Relaxed point defects in NaLi5Ga7AlSb2Te12 (P1)

Each is one defect in a periodic cell, named by the atoms that it adds and removes. Nearby atoms may have rearranged, and its site needn't be the most stable one. Unless it was free, the lattice is the bulk crystal's, which may come from another functional.

Te in place of one Li atom (Al2Ga14Li9Na2Sb4Te25, charge +2, atomic moments summing to 0.6 μB), relaxed in r2SCAN:
56
Lattice="0.035 -7.1296 9.1484 6.8765 -9.4032 -0.005 12.8625 9.395 0.0017" pbc="T T T"
Ga 10.13 0.123 -0.002
Ga 6.99 -9.318 0.055
Te 6.008 3.017 0.397
Te 15.853 3.094 0.398
Li 5.808 -1.922 0.56
Li 15.839 -1.844 0.609
Sb 8.921 -7.892 1.209
Sb 12.014 1.533 1.191
Na 2.122 -3.651 1.331
Na 11.982 -3.778 1.408
Te 8.107 -0.718 1.6
Te 17.882 -0.441 1.729
Ga 10.926 3.895 1.878
Ga 7.725 -5.582 2.006
Te 14.033 -2.109 2.62
Li 16.823 1.877 2.609
Te 4.213 -2.108 2.711
Te 9.664 -4.205 3.152
Te 7.222 1.618 3.173
Te 12.716 5.289 3.194
Ga 9.756 -9.361 3.29
Ga 12.891 0.135 3.336
Te 5.831 -5.884 3.798
Ga 18.732 -1.712 3.838
Te 16.05 -5.665 3.915
Ga 8.944 -1.821 3.896
Te 14.776 1.621 4.406
Te 11.532 -7.79 4.654
Ga 5.145 -3.527 4.74
Ga 14.978 -3.306 4.732
Te 10.826 -0.306 4.936
Te 7.818 -9.752 5.012
Li 1.074 -5.359 5.318
Li 10.87 -5.219 5.325
Sb 7.05 -2.049 5.826
Sb 16.928 -1.965 5.848
Li 6.903 -7.292 5.861
Li 10.001 2.095 5.977
Te 13.003 -3.939 6.334
Te 3.16 -3.922 6.429
Al 15.68 0.373 6.521
Al 12.777 -9.103 6.631
Te 8.961 -5.889 7.104
Te 18.862 -5.813 7.122
Li 11.858 -1.588 7.119
Li 8.859 -11.001 7.198
Te 4.813 -7.703 7.603
Te 14.727 -7.668 7.611
Ga 8.032 -3.56 7.857
Ga 17.835 -3.522 7.864
Te 13.751 0.027 8.235
Te 10.817 -9.415 8.313
Ga 3.97 -5.383 8.439
Ga 13.919 -5.28 8.39
Te 6.857 -11.466 9.022
Te 9.864 -2.046 8.978

Te in place of one Li atom (Al2Ga14Li9Na2Sb4Te25, charge -2, atomic moments summing to 0.6 μB), loosely relaxed in r2SCAN:
56
Lattice="0.035 -7.1296 9.1484 6.8765 -9.4032 -0.005 12.8625 9.395 0.0017" pbc="T T T"
Ga 6.948 -9.311 0.063
Te 15.864 3.068 0.419
Li 15.803 -1.93 0.569
Te 5.915 2.684 0.683
Te 8.422 -1.284 1.02
Sb 8.827 -7.846 1.214
Na 11.987 -3.892 1.21
Li 5.889 -0.242 1.203
Sb 11.988 1.522 1.159
Na 2.145 -3.665 1.378
Te 17.843 -0.49 1.752
Ga 7.722 -5.492 2.006
Ga 10.771 3.86 1.997
Li 4.028 -7.498 2.636
Te 14.006 -2.177 2.605
Te 4.158 -1.978 2.712
Te 9.728 -4.205 3.144
Te 12.682 5.274 3.195
Ga 12.908 0.098 3.276
Ga 9.779 -9.174 3.403
Te 7.234 0.324 3.575
Te 15.657 -5.807 3.686
Te 5.817 -5.78 3.824
Ga 8.915 -1.742 3.811
Ga 18.748 -1.718 3.899
Te 14.808 1.582 4.4
Te 11.413 -7.493 4.551
Ga 15.088 -3.458 4.656
Ga 5.177 -3.357 4.774
Te 10.938 -0.354 4.95
Te 7.775 -9.689 5.056
Li 1.081 -5.377 5.302
Li 10.809 -5.049 5.407
Li 9.945 2.159 5.714
Li 6.835 -7.228 5.931
Sb 16.913 -1.996 5.859
Sb 7.196 -2.193 6.007
Al 13.042 -9.016 6.106
Te 13.079 -3.928 6.352
Te 3.081 -3.823 6.385
Al 15.694 0.352 6.55
Te 8.958 -5.875 7.083
Te 18.83 -5.848 7.085
Li 11.829 -1.648 7.181
Li 8.891 -10.831 7.35
Te 14.844 -7.654 7.562
Te 4.725 -7.644 7.688
Ga 5.011 -12.926 7.898
Te 11.208 -9.436 7.98
Ga 7.795 -3.76 8.072
Te 13.74 0.01 8.264
Ga 13.942 -5.337 8.388
Ga 3.887 -5.242 8.428
Ga 10.306 -7.135 8.956
Te 9.79 -2.167 8.994
Te 6.721 -11.337 9.085

Te in place of one Al atom (AlGa14Li10Na2Sb4Te25, charge +1), relaxed in r2SCAN:
56
Lattice="0.035 -7.1296 9.1484 6.8765 -9.4032 -0.005 12.8625 9.395 0.0017" pbc="T T T"
Ga 7.018 -9.208 0.123
Te 15.825 3.05 0.358
Te 6.022 3.205 0.443
Li 15.833 -1.848 0.58
Li 6.022 -2.017 0.813
Sb 11.868 1.52 1.111
Sb 9.011 -7.867 1.231
Na 11.894 -3.573 1.317
Na 2.039 -3.817 1.489
Te 8.008 -0.432 1.732
Te 17.883 -0.414 1.736
Ga 7.816 -5.555 2.015
Ga 10.724 3.829 1.973
Te 14.063 -2.082 2.624
Li 6.969 1.899 2.599
Li 16.824 1.927 2.603
Te 4.123 -2.17 2.696
Te 9.681 -4.113 3.182
Ga 12.78 0.127 3.214
Ga 9.916 -9.282 3.348
Te 12.585 5.216 3.271
Ga 6 -11.074 3.773
Te 5.859 -5.861 3.753
Te 15.705 -5.865 3.77
Ga 8.89 -1.699 3.843
Te 14.569 1.812 4.12
Te 11.808 -7.775 4.386
Ga 14.97 -3.491 4.649
Ga 5.179 -3.492 4.719
Te 10.842 -0.293 4.95
Te 7.889 -9.729 4.999
Li 10.902 -5.376 5.273
Li 1.006 -5.316 5.377
Sb 17.04 -2.189 5.734
Li 6.972 -7.247 5.794
Sb 7.045 -1.978 5.806
Li 9.886 2.131 5.866
Te 12.986 -3.931 6.318
Te 3.188 -4.064 6.371
Te 2.924 -8.961 6.548
Al 12.709 -9.032 6.498
Li 8.903 -11.119 7.125
Te 18.824 -5.901 7.131
Te 8.922 -5.785 7.068
Li 11.84 -1.608 7.104
Te 14.675 -7.69 7.611
Ga 7.976 -3.471 7.844
Te 5.198 -7.612 7.885
Ga 17.876 -3.599 7.921
Te 10.725 -9.354 8.161
Ga 13.841 -5.317 8.37
Ga 4.112 -5.267 8.498
Te 13.646 0.012 8.467
Te 6.909 -11.52 8.987
Te 9.88 -2.032 8.988
Ga 9.964 -7.031 9.136

Te in place of one Al atom (AlGa14Li10Na2Sb4Te25, charge +2, atomic moments summing to 0.6 μB), relaxed in r2SCAN:
56
Lattice="0.035 -7.1296 9.1484 6.8765 -9.4032 -0.005 12.8625 9.395 0.0017" pbc="T T T"
Ga 9.981 0.1 -0.001
Ga 7.063 -9.176 0.146
Te 6.033 3.105 0.347
Te 15.856 3.174 0.308
Li 15.826 -1.858 0.605
Li 5.958 -2.018 0.784
Sb 9.022 -7.803 1.235
Sb 11.926 1.546 1.155
Na 11.909 -3.689 1.254
Te 8.046 -0.507 1.69
Te 17.872 -0.335 1.695
Na 14.651 5.396 1.885
Ga 7.827 -5.497 2.011
Ga 10.577 3.769 1.968
Li 3.993 -7.373 2.545
Li 6.927 1.775 2.481
Te 4.019 -2.192 2.637
Te 14.024 -2.138 2.601
Te 9.723 -4.118 3.186
Ga 9.977 -9.24 3.308
Ga 12.795 0.082 3.256
Te 12.128 5.337 3.635
Te 5.869 -5.807 3.742
Ga 6.086 -10.77 3.755
Ga 8.928 -1.714 3.839
Te 8.693 3.404 3.753
Te 14.643 1.739 4.145
Te 11.88 -7.778 4.352
Ga 14.924 -3.592 4.588
Ga 5.171 -3.432 4.661
Te 7.988 -9.601 5.031
Te 10.849 -0.288 4.979
Li 10.957 -5.392 5.26
Li 1.028 -5.359 5.351
Sb 17.199 -2.44 5.531
Li 6.947 -7.173 5.811
Sb 7.058 -1.961 5.771
Li 9.895 2.142 5.87
Te 3.156 -4.005 6.295
Te 12.995 -3.894 6.343
Al 12.772 -9.004 6.491
Te 2.856 -9.068 6.694
Li 8.936 -11.075 7.139
Te 18.884 -5.962 7.136
Te 8.981 -5.805 7.06
Li 11.9 -1.546 7.164
Te 14.715 -7.655 7.642
Te 5.024 -7.63 7.818
Ga 7.99 -3.492 7.773
Ga 5.103 -13.029 7.877
Te 10.793 -9.333 8.151
Ga 13.893 -5.276 8.379
Ga 4.022 -5.214 8.425
Te 13.727 0.007 8.66
Te 6.93 -11.492 8.958
Te 9.861 -2.039 8.983

Sb in place of one Na atom (Al2Ga14Li10NaSb5Te24, charge +2), loosely relaxed in r2SCAN:
56
Lattice="0.035 -7.1296 9.1484 6.8765 -9.4032 -0.005 12.8625 9.395 0.0017" pbc="T T T"
Ga 6.974 -9.306 0.049
Ga 9.997 0.231 0.156
Te 5.983 3.017 0.319
Te 15.875 3.089 0.382
Li 5.931 -1.862 0.605
Li 15.856 -1.849 0.613
Sb 8.952 -7.918 1.194
Sb 11.986 1.586 1.216
Na 2.039 -3.691 1.3
Sb 11.868 -3.684 1.275
Te 8.001 -0.425 1.731
Te 17.888 -0.431 1.749
Ga 7.746 -5.611 1.881
Ga 10.791 3.889 2.04
Li 4.048 -7.462 2.601
Te 4.16 -2.147 2.63
Te 14.045 -2.112 2.687
Li 6.96 1.918 2.671
Te 9.644 -4.108 3.191
Te 12.68 5.283 3.198
Ga 9.868 -9.323 3.338
Ga 12.847 0.192 3.342
Te 15.736 -5.879 3.784
Te 5.959 -5.84 3.788
Ga 18.768 -1.71 3.847
Ga 8.913 -1.587 3.874
Te 11.771 -7.83 4.427
Te 14.83 1.567 4.365
Ga 5.16 -3.483 4.655
Ga 15.035 -3.548 4.764
Te 7.845 -9.704 4.984
Te 10.878 -0.297 5.021
Li 1.041 -5.426 5.25
Li 10.927 -5.43 5.329
Sb 7.058 -2.021 5.793
Sb 16.909 -1.993 5.796
Li 6.927 -7.274 5.887
Li 9.939 2.166 5.903
Te 3.127 -3.962 6.279
Te 12.984 -3.98 6.353
Al 12.824 -9.037 6.492
Al 15.707 0.357 6.521
Li 8.822 -11.082 7.106
Te 18.857 -5.831 7.095
Te 8.939 -5.838 7.154
Li 11.891 -1.633 7.179
Te 4.829 -7.684 7.613
Te 14.725 -7.686 7.654
Ga 8.059 -3.458 7.824
Ga 17.834 -3.536 7.81
Te 10.714 -9.264 8.14
Te 13.757 0.053 8.213
Ga 3.899 -5.347 8.341
Ga 13.917 -5.293 8.413
Te 6.851 -11.445 8.961
Te 9.888 -2.036 9.03

Sb in place of one Na atom (Al2Ga14Li10NaSb5Te24, charge -2), loosely relaxed in r2SCAN:
56
Lattice="0.035 -7.1296 9.1484 6.8765 -9.4032 -0.005 12.8625 9.395 0.0017" pbc="T T T"
Te 9.831 5.237 0.002
Ga 7.082 -9.28 0.07
Ga 9.785 0.497 0.288
Te 6.101 3.027 0.409
Te 15.873 3.036 0.375
Li 6.199 -1.869 0.662
Li 15.634 -1.775 0.809
Sb 9.094 -7.902 1.158
Na 2.115 -3.719 1.327
Sb 11.954 1.594 1.322
Te 17.948 -0.433 1.75
Ga 8.046 -5.494 1.904
Te 7.909 -0.166 1.996
Ga 10.781 3.903 2.08
Li 4.192 -7.397 2.635
Te 10.019 -3.903 2.605
Te 13.681 -2.379 2.628
Te 4.271 -2.203 2.624
Li 6.874 2.12 2.898
Te 12.728 5.271 3.21
Ga 9.972 -9.337 3.305
Ga 12.841 -0.002 3.363
Te 6.198 -5.834 3.778
Ga 5.973 -11.106 3.858
Te 15.782 -5.804 3.907
Ga 8.922 -1.844 3.885
Te 14.897 1.425 4.321
Te 11.718 -7.854 4.568
Ga 5.32 -3.496 4.713
Ga 14.956 -3.406 4.678
Te 7.968 -9.846 4.985
Li 10.89 -5.252 5
Te 10.839 -0.302 5.045
Li 13.867 3.783 5.22
Sb 16.94 -2.032 5.784
Sb 7.032 -1.824 5.834
Li 7.267 -7.257 5.945
Li 9.765 2.049 6.025
Te 3.241 -4.319 6.164
Te 12.975 -3.944 6.378
Al 2.998 -9.057 6.513
Al 12.353 -9.214 6.875
Te 18.811 -5.914 7.112
Te 9.08 -5.463 7.144
Li 9.159 -11.391 7.199
Li 11.863 -1.581 7.226
Te 5.038 -7.802 7.598
Te 14.454 -7.743 7.743
Ga 17.864 -3.555 7.823
Ga 7.985 -3.262 7.848
Te 9.914 -8.74 7.981
Te 13.878 0.065 8.216
Ga 4.178 -5.421 8.365
Ga 13.805 -5.312 8.451
Sb 11.524 -10.973 8.82
Te 6.948 -11.534 8.908

Sb in place of one Na atom (Al2Ga14Li10NaSb5Te24, charge -4), loosely relaxed in r2SCAN:
56
Lattice="0.035 -7.1296 9.1484 6.8765 -9.4032 -0.005 12.8625 9.395 0.0017" pbc="T T T"
Te 6.881 -4.412 0.018
Ga 7.078 -9.264 0.18
Te 15.781 3.032 0.405
Te 12.819 -5.373 0.527
Li 15.438 -1.882 0.507
Li 5.924 -1.94 0.59
Sb 11.88 1.681 1.138
Sb 9.027 -7.829 1.219
Na 1.971 -3.732 1.373
Sb 12.748 -2.399 1.406
Te 7.958 -0.355 1.632
Te 17.894 -0.509 1.729
Ga 10.686 3.949 1.809
Ga 7.754 -5.649 2.201
Li 6.768 2.114 2.345
Te 4.117 -2.158 2.657
Li 16.763 1.821 2.678
Te 9.732 -4.071 2.914
Ga 12.73 -0.219 3.017
Te 14.957 -2.234 3.157
Te 12.572 5.216 3.24
Ga 9.783 -9.308 3.295
Te 8.956 3.144 3.684
Ga 8.841 -1.736 3.756
Te 5.735 -5.868 3.878
Ga 18.686 -1.761 3.937
Te 11.697 -7.748 4.319
Te 14.637 1.467 4.369
Ga 4.982 -3.492 4.799
Ga 15.27 -4.042 4.909
Te 10.795 -0.438 4.947
Te 7.856 -9.805 5.044
Li 10.709 -5.312 5.179
Li 1.08 -5.469 5.326
Sb 6.959 -1.958 5.714
Li 6.891 -7.331 5.857
Li 10.099 2.025 5.86
Sb 16.896 -2.215 5.961
Te 12.974 -4.052 6.211
Al 12.704 -8.964 6.414
Al 15.663 0.199 6.411
Te 3.143 -4.108 6.525
Li 11.975 -1.658 7.04
Te 8.729 -5.624 7.107
Li 8.882 -11.165 7.237
Te 18.852 -5.849 7.207
Te 4.887 -8.128 7.436
Te 14.706 -7.578 7.435
Ga 7.874 -3.217 7.914
Ga 5.047 -12.926 8.006
Te 10.681 -9.199 8.097
Te 13.771 0.04 8.243
Ga 13.755 -5.289 8.363
Ga 4.571 -5.474 8.66
Te 9.916 -1.827 8.824
Ga 9.976 -6.836 9.109

Sb in place of one Na atom (Al2Ga14Li10NaSb5Te24, charge +1, atomic moments summing to 0.5 μB), loosely relaxed in r2SCAN:
56
Lattice="0.035 -7.1296 9.1484 6.8765 -9.4032 -0.005 12.8625 9.395 0.0017" pbc="T T T"
Ga 7.01 -9.27 0.065
Ga 10.015 0.265 0.147
Te 6.097 3.02 0.276
Te 15.901 3.084 0.401
Li 5.961 -1.85 0.631
Li 15.723 -1.894 0.755
Sb 11.296 -3.984 0.892
Sb 8.985 -7.863 1.208
Na 2.035 -3.7 1.296
Sb 12.011 1.561 1.26
Te 17.89 -0.457 1.725
Te 8.027 -0.399 1.741
Ga 7.771 -5.555 1.981
Ga 10.802 3.867 2.065
Li 4.053 -7.498 2.606
Te 13.771 -2.34 2.638
Te 4.157 -2.155 2.633
Li 7.047 1.973 2.63
Te 12.696 5.281 3.213
Ga 9.897 -9.301 3.322
Te 9.588 -4.066 3.327
Ga 12.865 0.042 3.332
Te 5.907 -5.858 3.81
Te 15.772 -5.865 3.843
Ga 18.776 -1.702 3.843
Ga 8.905 -1.542 3.913
Te 11.844 -7.805 4.334
Te 14.831 1.493 4.339
Ga 5.163 -3.478 4.673
Ga 15.001 -3.486 4.7
Te 7.861 -9.703 4.969
Te 10.874 -0.256 5.054
Li 1.073 -5.478 5.235
Li 11.012 -5.426 5.311
Sb 7.037 -1.964 5.802
Sb 16.914 -1.998 5.79
Li 6.976 -7.253 5.898
Li 9.939 2.186 5.973
Te 3.142 -3.987 6.307
Te 13.015 -3.958 6.393
Al 12.813 -8.972 6.47
Al 15.743 0.352 6.516
Li 8.816 -11.108 7.106
Te 9.014 -5.803 7.118
Te 18.884 -5.807 7.106
Li 11.896 -1.611 7.204
Te 4.866 -7.7 7.615
Te 14.72 -7.692 7.707
Ga 17.853 -3.509 7.824
Ga 8.116 -3.427 7.777
Te 10.614 -9.115 7.939
Te 13.787 0.083 8.216
Ga 3.997 -5.342 8.372
Ga 13.92 -5.287 8.445
Te 6.877 -11.437 9.003
Te 9.907 -2.015 9.066

Sb in place of one Na atom (Al2Ga14Li10NaSb5Te24, charge -1, atomic moments summing to 0.5 μB), loosely relaxed in r2SCAN:
56
Lattice="0.035 -7.1296 9.1484 6.8765 -9.4032 -0.005 12.8625 9.395 0.0017" pbc="T T T"
Te 9.85 5.234 0.002
Ga 7.078 -9.289 0.057
Ga 9.819 0.477 0.255
Te 6.143 3.016 0.437
Te 15.862 3.011 0.364
Li 6.153 -1.867 0.655
Li 15.665 -1.777 0.829
Sb 9.081 -7.91 1.175
Na 2.126 -3.732 1.31
Sb 11.956 1.591 1.312
Te 17.943 -0.428 1.733
Ga 8.008 -5.506 1.9
Te 7.919 -0.178 1.94
Ga 10.795 3.906 2.087
Li 4.18 -7.41 2.624
Te 13.699 -2.335 2.64
Te 4.266 -2.214 2.631
Te 9.973 -3.911 2.674
Li 6.91 2.102 2.913
Te 12.741 5.274 3.208
Ga 9.972 -9.35 3.317
Ga 12.872 0.043 3.372
Te 6.184 -5.852 3.788
Ga 18.808 -1.721 3.834
Te 15.792 -5.803 3.911
Ga 8.968 -1.737 3.853
Te 14.905 1.483 4.339
Te 11.757 -7.9 4.566
Ga 5.342 -3.506 4.69
Ga 14.951 -3.419 4.681
Te 7.922 -9.821 4.956
Li 10.923 -5.306 5.017
Te 10.864 -0.267 5.052
Li 13.918 3.861 5.255
Sb 16.925 -2.023 5.771
Sb 7.087 -1.876 5.811
Li 7.248 -7.261 5.95
Li 9.765 2.073 6.045
Te 3.282 -4.193 6.244
Te 12.964 -3.958 6.367
Al 2.988 -9.045 6.514
Al 12.418 -9.233 6.874
Li 8.928 -11.324 7.145
Te 18.832 -5.907 7.097
Te 9.089 -5.499 7.131
Li 11.874 -1.589 7.224
Te 5.028 -7.774 7.6
Te 14.462 -7.761 7.776
Ga 17.831 -3.575 7.799
Te 9.946 -8.783 7.927
Ga 8.031 -3.281 7.86
Te 13.878 0.059 8.213
Ga 4.176 -5.419 8.41
Ga 13.799 -5.315 8.442
Sb 11.429 -11.084 8.818
Te 6.873 -11.532 8.938

Sb in place of one Na atom (Al2Ga14Li10NaSb5Te24, charge -3, atomic moments summing to 0.6 μB), loosely relaxed in r2SCAN:
56
Lattice="0.035 -7.1296 9.1484 6.8765 -9.4032 -0.005 12.8625 9.395 0.0017" pbc="T T T"
Te 6.873 -4.371 0.001
Ga 7.082 -9.296 0.149
Te 15.811 3.014 0.405
Te 5.811 3.696 0.443
Li 15.493 -1.855 0.516
Li 5.946 -1.89 0.607
Sb 9.011 -7.829 1.218
Sb 11.893 1.646 1.156
Na 1.997 -3.769 1.373
Sb 12.793 -2.447 1.456
Te 17.897 -0.494 1.712
Te 7.986 -0.37 1.67
Ga 10.683 3.913 1.867
Ga 7.776 -5.593 2.177
Li 6.815 2.058 2.416
Te 4.117 -2.148 2.636
Li 16.777 1.826 2.677
Te 9.783 -4.086 2.931
Ga 12.705 -0.282 2.965
Te 15.02 -2.162 3.182
Te 12.578 5.228 3.209
Ga 9.819 -9.296 3.307
Te 8.951 3.185 3.739
Ga 8.866 -1.764 3.776
Te 5.756 -5.869 3.866
Ga 18.695 -1.751 3.912
Te 11.72 -7.752 4.335
Te 14.634 1.432 4.338
Ga 5.024 -3.483 4.747
Ga 15.262 -3.958 4.944
Te 10.849 -0.456 4.921
Te 7.841 -9.764 5.017
Li 10.744 -5.314 5.197
Li 13.888 3.874 5.24
Sb 6.972 -1.963 5.738
Li 6.884 -7.311 5.884
Li 10.13 2.007 5.851
Sb 16.949 -2.141 5.984
Te 12.981 -4.038 6.273
Al 12.698 -8.977 6.446
Te 3.03 -4.018 6.366
Al 15.691 0.271 6.438
Te 8.771 -5.674 7.102
Li 11.921 -1.656 7.1
Li 8.847 -11.08 7.22
Te 18.884 -5.849 7.189
Te 14.727 -7.602 7.421
Te 4.835 -7.871 7.553
Ga 7.844 -3.318 7.903
Ga 5.065 -12.931 8
Te 10.698 -9.243 8.144
Te 13.788 0.021 8.247
Ga 13.789 -5.325 8.382
Ga 4.211 -5.313 8.462
Te 9.839 -1.902 8.892
Ga 9.993 -6.877 9.125

Sb in place of one Li atom (Al2Ga14Li9Na2Sb5Te24, charge +2), relaxed in r2SCAN:
56
Lattice="0.035 -7.1296 9.1484 6.8765 -9.4032 -0.005 12.8625 9.395 0.0017" pbc="T T T"
Ga 6.963 -9.317 0.034
Te 15.847 3.085 0.388
Te 5.937 3.157 0.354
Li 5.804 -1.954 0.556
Li 15.826 -1.822 0.607
Sb 8.891 -7.903 1.216
Sb 12 1.534 1.195
Na 2.111 -3.652 1.283
Na 11.903 -3.584 1.384
Te 8.092 -0.731 1.546
Te 17.873 -0.44 1.726
Ga 10.913 3.89 1.943
Ga 7.726 -5.567 1.998
Te 14.055 -2.098 2.638
Li 16.827 1.884 2.602
Te 4.198 -2.125 2.702
Sb 7.041 1.832 2.665
Te 9.654 -4.182 3.156
Te 12.738 5.302 3.176
Ga 9.762 -9.364 3.299
Ga 12.897 0.14 3.337
Te 5.837 -5.885 3.795
Ga 18.737 -1.716 3.833
Te 15.947 -5.694 3.87
Ga 8.927 -1.779 3.873
Te 14.784 1.634 4.4
Te 11.57 -7.769 4.536
Ga 5.15 -3.529 4.734
Ga 14.99 -3.324 4.742
Te 10.825 -0.307 4.936
Te 7.811 -9.74 5.005
Li 1.055 -5.357 5.301
Li 10.862 -5.247 5.311
Sb 7.052 -2.024 5.808
Sb 16.931 -1.964 5.842
Li 6.924 -7.271 5.859
Li 9.969 2.098 5.941
Te 12.994 -3.949 6.328
Te 3.148 -3.93 6.41
Al 12.791 -9.065 6.546
Al 15.697 0.384 6.509
Te 8.944 -5.836 7.125
Te 18.837 -5.827 7.091
Li 11.863 -1.598 7.123
Li 8.833 -11.018 7.173
Te 4.832 -7.688 7.611
Te 14.718 -7.67 7.605
Ga 8.092 -3.485 7.84
Ga 17.826 -3.538 7.851
Te 10.801 -9.374 8.181
Te 13.754 0.043 8.206
Ga 3.901 -5.403 8.428
Ga 13.904 -5.282 8.388
Te 6.848 -11.486 9.005
Te 9.894 -2.014 9.02
Ga 10.157 -7.006 9.139

Sb in place of one Li atom (Al2Ga14Li9Na2Sb5Te24, charge +4), relaxed in r2SCAN:
56
Lattice="0.035 -7.1296 9.1484 6.8765 -9.4032 -0.005 12.8625 9.395 0.0017" pbc="T T T"
Ga 6.965 -9.28 0.114
Te 5.99 3.118 0.373
Te 15.794 3.133 0.412
Li 15.855 -1.845 0.625
Li 5.762 -1.911 0.696
Sb 12.122 1.422 1.089
Na 11.885 -3.542 1.183
Sb 8.904 -7.878 1.257
Ga 11.009 3.769 1.504
Na 14.496 5.552 1.509
Te 8.017 -0.462 1.695
Te 17.835 -0.399 1.756
Ga 7.735 -5.528 2.044
Te 3.978 -2.383 2.644
Te 14.034 -2.127 2.601
Li 16.808 1.939 2.629
Sb 7.123 2.024 2.707
Te 9.671 -4.043 3.06
Ga 9.736 -9.515 3.196
Ga 12.932 0.125 3.358
Te 12.138 5.191 3.548
Te 5.882 -5.937 3.843
Te 9.536 3.898 3.793
Ga 18.601 -1.51 3.944
Ga 8.94 -1.71 3.962
Te 11.724 -7.934 4.353
Te 14.775 1.639 4.448
Ga 5.111 -3.591 4.7
Ga 15.019 -3.243 4.729
Te 7.867 -9.821 5.024
Te 10.877 -0.264 4.959
Li 10.884 -5.351 5.115
Li 1.088 -5.383 5.452
Sb 6.981 -2.042 5.775
Li 6.931 -7.355 5.9
Li 10.082 2.139 5.929
Sb 16.876 -1.882 5.962
Te 13.048 -4.108 6.2
Al 12.843 -9.058 6.542
Te 3.205 -3.945 6.49
Al 15.648 0.443 6.621
Te 8.96 -5.82 7.022
Li 12.031 -1.673 6.99
Li 8.808 -11.102 7.227
Te 18.83 -5.76 7.21
Te 14.832 -7.731 7.543
Te 4.856 -7.719 7.672
Ga 8.099 -3.49 7.741
Ga 4.966 -12.854 7.953
Te 10.708 -9.27 8.038
Ga 14.021 -5.349 8.289
Te 13.722 0.058 8.319
Ga 3.915 -5.46 8.479
Te 9.941 -1.964 8.807
Te 6.856 -11.416 9.079
Ga 10.134 -6.925 9.064

Sb in place of one Li atom (Al2Ga14Li9Na2Sb5Te24, charge -2), loosely relaxed in r2SCAN:
56
Lattice="0.035 -7.1296 9.1484 6.8765 -9.4032 -0.005 12.8625 9.395 0.0017" pbc="T T T"
Ga 10.112 0.024 0.013
Ga 6.973 -9.241 0.055
Te 5.901 3.03 0.246
Te 15.872 3.16 0.515
Li 5.871 -1.954 0.579
Li 15.802 -2.154 1.079
Na 11.981 -3.67 1.181
Sb 8.954 -7.939 1.259
Sb 12.037 1.389 1.267
Na 2.194 -3.529 1.502
Te 8.136 -0.748 1.585
Ga 11.037 3.835 1.634
Te 17.869 -0.496 1.781
Ga 7.832 -5.611 1.973
Li 7.158 1.633 2.2
Te 8.653 3.861 2.525
Li 4.002 -7.534 2.679
Te 4.268 -1.878 2.744
Te 13.874 -2.316 3.011
Te 9.803 -4.255 3.157
Te 12.681 5.22 3.174
Ga 12.814 0.008 3.49
Ga 10.154 -8.837 3.708
Te 5.908 -5.835 3.794
Ga 8.995 -1.838 3.84
Ga 18.715 -1.76 3.916
Te 14.754 1.542 4.458
Te 12.737 -7.415 4.573
Ga 5.12 -3.444 4.635
Te 7.772 -9.735 4.978
Te 10.652 -0.135 4.968
Sb 15.543 -6.298 5.204
Ga 14.802 -3.732 5.212
Li 13.735 3.908 5.34
Li 11.036 -5.401 5.372
Sb 7.086 -2.053 5.767
Li 6.873 -7.324 5.894
Sb 16.826 -2.091 5.871
Te 3.041 -3.99 6.214
Al 13.077 -9.003 6.621
Al 15.704 0.293 6.575
Te 12.753 -3.839 6.835
Li 11.873 -1.321 7.015
Li 8.84 -11.036 7.079
Te 18.605 -5.952 7.118
Te 8.984 -5.914 7.097
Te 4.773 -7.68 7.631
Ga 8.005 -3.562 7.775
Ga 17.841 -3.564 7.883
Te 10.881 -9.369 7.99
Te 14.885 -7.791 8.073
Ga 3.842 -5.299 8.343
Te 13.775 0.046 8.328
Ga 13.945 -5.369 8.611
Te 9.934 -1.99 8.723
Te 6.893 -11.503 8.994

Sb in place of one Li atom (Al2Ga14Li9Na2Sb5Te24, charge -4), loosely relaxed in r2SCAN:
56
Lattice="0.035 -7.1296 9.1484 6.8765 -9.4032 -0.005 12.8625 9.395 0.0017" pbc="T T T"
Ga 7.029 -9.166 0.141
Te 15.867 3.156 0.33
Li 5.912 -1.473 0.461
Li 15.709 -2.012 0.659
Sb 9.008 -7.711 1.078
Sb 11.997 1.436 1.064
Na 12.304 -4.289 1.239
Te 6.33 2.292 1.327
Na 1.964 -3.62 1.366
Te 8.433 -0.955 1.413
Te 17.799 -0.482 1.663
Ga 7.787 -5.503 1.943
Ga 10.284 3.467 2.036
Te 4.114 -1.879 2.449
Li 4.025 -7.453 2.54
Te 13.9 -2.212 2.739
Sb 8.417 1.571 2.977
Te 12.443 5.183 3.012
Te 9.852 -4.288 3.094
Ga 12.834 0.102 3.227
Ga 9.791 -9.07 3.276
Te 5.819 -5.689 3.668
Ga 8.993 -1.894 3.788
Ga 18.665 -1.807 3.79
Te 14.761 1.615 4.288
Te 15.866 -5.298 4.445
Ga 5.076 -3.236 4.511
Te 11.587 -7.674 4.627
Te 7.716 -9.679 4.87
Te 10.902 -0.368 4.983
Ga 14.69 -3.127 5.067
Li 13.789 4.047 5.079
Li 10.694 -5.275 5.466
Li 6.806 -7.221 5.744
Sb 7.159 -2.099 5.691
Sb 16.848 -1.797 5.862
Te 2.972 -3.823 5.972
Li 10.057 2.13 5.969
Al 12.885 -9.172 6.276
Al 2.881 -8.803 6.511
Te 12.722 -3.784 6.667
Li 8.898 -10.924 7.029
Te 18.893 -5.702 7.146
Te 8.818 -6.016 7.182
Te 14.79 -7.775 7.525
Te 4.738 -7.349 7.517
Li 11.542 -1.463 7.539
Ga 5.01 -12.75 7.829
Te 11.157 -9.771 8.144
Ga 7.324 -3.942 8.116
Te 13.744 0.179 8.186
Ga 4.369 -4.632 8.251
Ga 13.953 -5.41 8.394
Ga 10.355 -7.339 8.898
Te 6.871 -11.255 8.974
Te 9.389 -2.317 9.128
